Relaxed structures: Fm-3m Ag(100) on I-43d Bi4Si3O12(100)

13 cells of Ag(100) on 1 of Bi4Si3O12(100), with [05-1] along [001]; the film is strained by −1.6% and −1.6% in the plane and +2.3% along its normal. The learned potential PET-MAD placed the film on the substrate, for up to three pairs of terminations. DFT then relaxed up to 6 Å on each side of the interface, with the rest of the substrate held and the rest of the film rigid, and the same atoms of each slab alone.

The interface (Ag78Bi32O96Si24), relaxed in r2SCAN+rVV10:
230
Lattice="10.2388 0 0 0 10.2388 0 0 0 48" pbc="T T F"
O 3.492 2.33 7.345
O 5.059 0.026 7.386
Si 4.612 1.431 8.046
O 4.052 5.006 8.493
O 1.182 4.825 8.61
Bi 3.845 8.925 8.613
O 5.817 2.278 8.801
Bi 1.823 2.095 8.859
O 9.797 1.547 9.245
Si 2.65 5.071 9.29
O 5.632 8.186 9.253
O 3.74 0.775 9.355
O 8.189 3.725 9.606
Bi 5.773 4.239 9.601
O 7.503 6.41 9.931
Bi 9.572 5.408 9.983
O 2.712 3.661 10.245
O 2.654 6.431 10.16
Si 9.009 2.445 10.282
Si 6.514 7.585 10.458
O 3.141 9.016 10.869
O 1.729 1.225 11.042
O 7.296 8.872 11.148
Bi 5.981 0.85 11.292
O 8.119 1.488 11.274
O 10.002 3.43 11.263
Bi 9.396 9.433 11.352
O 5.53 6.952 11.625
O 5.628 3.016 11.729
Si 2.539 0.011 11.753
O 9.674 7.285 11.787
Bi 3.343 6.974 12.087
Bi 1.866 3.362 12.258
O 1.183 5.471 12.39
O 3.84 4.78 12.519
O 3.794 0.629 12.621
O 1.363 9.545 12.675
Si 5.085 3.884 13.022
Si 0.015 6.396 13.025
O 6.462 0.614 13.404
O 8.897 9.624 13.404
O 6.337 4.734 13.632
O 9.021 5.505 13.632
Bi 8.508 3.389 13.847
Bi 6.85 6.85 13.847
O 4.505 2.945 14.236
O 0.614 7.294 14.236
Si 7.679 0 14.298
O 0.386 3.174 14.36
O 4.734 7.065 14.36
Bi 4.29 0.829 14.748
Bi 0.829 9.409 14.748
O 2.174 1.342 14.964
O 2.945 8.897 14.964
O 8.293 1.218 15.192
O 7.065 9.021 15.192
Si 1.28 2.56 15.578
Si 3.84 7.679 15.578
O 8.293 3.902 15.963
O 7.065 6.337 15.963
O 2.174 3.777 16.192
O 2.945 6.462 16.192
Bi 4.29 4.29 16.407
Bi 0.829 5.949 16.407
O 0.386 1.945 16.795
O 4.734 8.293 16.795
O 4.505 2.174 16.92
Si 7.679 5.119 16.858
O 0.614 8.065 16.92
Bi 8.508 1.73 17.308
Bi 6.85 8.508 17.308
O 6.337 0.386 17.523
O 9.021 9.853 17.523
O 6.462 4.505 17.752
O 8.897 5.734 17.752
Si 5.119 1.28 18.138
Si 0 8.959 18.138
O 3.777 4.505 18.523
O 1.342 5.734 18.523
O 3.902 0.386 18.752
O 1.218 9.853 18.752
Bi 1.73 1.73 18.967
Bi 3.389 8.508 18.967
O 5.734 2.174 19.355
Si 2.56 5.119 19.417
O 9.624 8.065 19.355
O 9.853 1.945 19.48
O 5.505 8.293 19.48
Bi 5.949 4.29 19.868
Bi 9.409 5.949 19.868
O 8.065 3.777 20.083
O 7.294 6.462 20.083
O 1.945 3.902 20.312
O 3.174 6.337 20.312
Si 8.959 2.56 20.697
Si 6.399 7.679 20.697
O 1.945 1.218 21.083
O 3.174 9.021 21.083
O 8.065 1.342 21.311
O 7.294 8.897 21.311
Bi 5.949 0.829 21.527
Bi 9.409 9.409 21.527
O 9.853 3.174 21.915
O 5.505 7.065 21.915
Si 2.56 0 21.977
O 5.734 2.945 22.04
O 9.624 7.294 22.04
Bi 1.73 3.389 22.428
Bi 3.389 6.85 22.428
O 3.902 4.734 22.643
O 1.218 5.505 22.643
O 3.749 0.619 22.913
O 1.343 9.621 22.86
Si 0.006 6.405 23.239
Si 5.132 3.857 23.267
O 6.394 0.555 23.608
O 8.835 9.541 23.65
O 6.39 4.78 23.766
O 9.05 5.542 23.927
Bi 6.831 6.871 24.041
Bi 8.479 3.43 24.11
O 0.682 7.301 24.42
O 4.57 2.96 24.48
Si 7.625 10.206 24.502
O 4.762 7.048 24.611
O 0.386 3.351 24.748
Bi 4.272 0.933 24.962
Bi 0.928 9.431 25.027
O 3.027 8.9 25.249
O 8.21 1.258 25.311
O 2.186 1.474 25.281
O 6.901 9.095 25.452
Si 3.875 7.631 25.871
Si 1.261 2.649 25.959
O 7.835 3.764 26.188
O 7.512 6.46 26.213
Bi 0.79 5.92 26.369
O 2.937 6.389 26.377
O 2.07 3.833 26.719
O 0.702 8.049 26.93
O 0.278 1.92 27.02
O 4.813 8.091 27.102
Si 7.793 5.095 27.162
O 8.921 9.75 27.28
Bi 8.525 1.677 27.395
Bi 6.917 8.252 27.457
Bi 4.101 4.503 27.61
O 9.263 5.161 27.846
Si 10.089 8.874 28.059
O 6.56 5.094 28.218
O 0.83 9.875 28.827
O 9.278 7.75 28.891
Ag 9.309 4.602 30.115
Ag 3.064 5.479 30.097
Ag 6.031 0.013 30.223
Ag 3.782 1.605 30.15
Ag 1.476 3.169 30.152
Ag 5.388 3.827 30.219
Ag 4.631 7.819 30.191
Ag 6.936 6.228 30.276
Ag 0.692 6.959 30.291
Ag 2.368 9.382 30.29
Ag 10.056 0.884 30.353
Ag 7.68 2.268 30.353
Ag 8.323 8.757 30.567
Ag 1.837 1.173 32.304
Ag 5.704 1.945 32.348
Ag 9.718 2.78 32.3
Ag 3.378 3.521 32.288
Ag 7.337 4.293 32.312
Ag 1.039 5.078 32.274
Ag 4.965 5.841 32.305
Ag 8.902 6.62 32.334
Ag 2.629 7.407 32.286
Ag 4.154 9.813 32.324
Ag 8.089 0.413 32.438
Ag 6.451 8.205 32.395
Ag 0.273 9.023 32.353
Ag 10.098 0.782 34.397
Ag 3.766 1.549 34.402
Ag 7.711 2.349 34.422
Ag 1.425 3.136 34.394
Ag 5.342 3.903 34.389
Ag 9.303 4.683 34.401
Ag 2.991 5.475 34.377
Ag 6.931 6.25 34.417
Ag 0.635 7.042 34.395
Ag 4.542 7.827 34.424
Ag 8.504 8.624 34.397
Ag 2.206 9.412 34.396
Ag 6.109 10.206 34.415
Ag 8.107 0.361 36.485
Ag 1.806 1.148 36.485
Ag 5.744 1.936 36.485
Ag 9.682 2.723 36.485
Ag 3.381 3.511 36.485
Ag 7.319 4.299 36.485
Ag 1.018 5.086 36.485
Ag 4.956 5.874 36.485
Ag 8.894 6.661 36.485
Ag 2.594 7.449 36.485
Ag 6.532 8.237 36.485
Ag 0.231 9.024 36.485
Ag 4.169 9.812 36.485
Ag 10.072 0.752 38.58
Ag 3.772 1.54 38.58
Ag 7.71 2.327 38.58
Ag 1.409 3.115 38.58
Ag 5.347 3.902 38.58
Ag 9.285 4.69 38.58
Ag 2.984 5.478 38.58
Ag 6.922 6.265 38.58
Ag 0.621 7.053 38.58
Ag 4.559 7.84 38.58
Ag 8.497 8.628 38.58
Ag 2.196 9.416 38.58
Ag 6.135 10.203 38.58
Ag 8.103 0.36 40.637
Ag 1.802 1.147 40.637
Ag 5.74 1.935 40.637
Ag 9.678 2.722 40.637
Ag 3.378 3.51 40.637
Ag 7.316 4.298 40.637
Ag 1.015 5.085 40.637
Ag 4.953 5.873 40.637
Ag 8.891 6.66 40.637
Ag 2.59 7.448 40.637
Ag 6.528 8.236 40.637
Ag 0.227 9.023 40.637
Ag 4.165 9.811 40.637

The strained slab of Fm-3m Ag(100) alone (Ag78), relaxed in r2SCAN+rVV10:
78
Lattice="10.2388 0 0 0 10.2388 0 0 0 24" pbc="T T F"
Ag 10.07 0.757 6.805
Ag 3.77 1.545 6.805
Ag 7.707 2.333 6.805
Ag 1.407 3.12 6.805
Ag 5.345 3.908 6.805
Ag 9.283 4.695 6.805
Ag 2.982 5.483 6.805
Ag 6.92 6.271 6.805
Ag 0.619 7.058 6.805
Ag 4.557 7.846 6.805
Ag 8.495 8.633 6.805
Ag 2.194 9.421 6.805
Ag 6.132 10.209 6.805
Ag 8.102 0.362 8.863
Ag 1.801 1.15 8.863
Ag 5.739 1.938 8.863
Ag 9.677 2.725 8.863
Ag 3.376 3.513 8.863
Ag 7.314 4.301 8.863
Ag 1.013 5.088 8.863
Ag 4.951 5.876 8.863
Ag 8.889 6.663 8.863
Ag 2.588 7.451 8.863
Ag 6.526 8.239 8.863
Ag 0.226 9.026 8.863
Ag 4.164 9.814 8.863
Ag 10.072 0.756 10.957
Ag 3.771 1.544 10.957
Ag 7.709 2.332 10.957
Ag 1.408 3.119 10.957
Ag 5.346 3.907 10.957
Ag 9.284 4.694 10.957
Ag 2.983 5.482 10.957
Ag 6.921 6.27 10.957
Ag 0.621 7.057 10.957
Ag 4.559 7.845 10.957
Ag 8.497 8.632 10.957
Ag 2.196 9.42 10.957
Ag 6.134 10.208 10.957
Ag 8.104 0.363 13.043
Ag 1.803 1.151 13.043
Ag 5.741 1.938 13.043
Ag 9.679 2.726 13.043
Ag 3.378 3.514 13.043
Ag 7.316 4.301 13.043
Ag 1.016 5.089 13.043
Ag 4.954 5.876 13.043
Ag 8.892 6.664 13.043
Ag 2.591 7.452 13.043
Ag 6.529 8.239 13.043
Ag 0.228 9.027 13.043
Ag 4.166 9.814 13.043
Ag 10.07 0.754 15.138
Ag 3.769 1.542 15.138
Ag 7.707 2.33 15.138
Ag 1.406 3.117 15.138
Ag 5.344 3.905 15.138
Ag 9.282 4.692 15.138
Ag 2.981 5.48 15.138
Ag 6.919 6.268 15.138
Ag 0.619 7.055 15.138
Ag 4.557 7.843 15.138
Ag 8.495 8.63 15.138
Ag 2.194 9.418 15.138
Ag 6.132 10.206 15.138
Ag 8.101 0.362 17.195
Ag 1.8 1.15 17.195
Ag 5.738 1.937 17.195
Ag 9.676 2.725 17.195
Ag 3.375 3.513 17.195
Ag 7.313 4.3 17.195
Ag 1.012 5.088 17.195
Ag 4.95 5.875 17.195
Ag 8.888 6.663 17.195
Ag 2.587 7.45 17.195
Ag 6.525 8.238 17.195
Ag 0.225 9.026 17.195
Ag 4.162 9.813 17.195
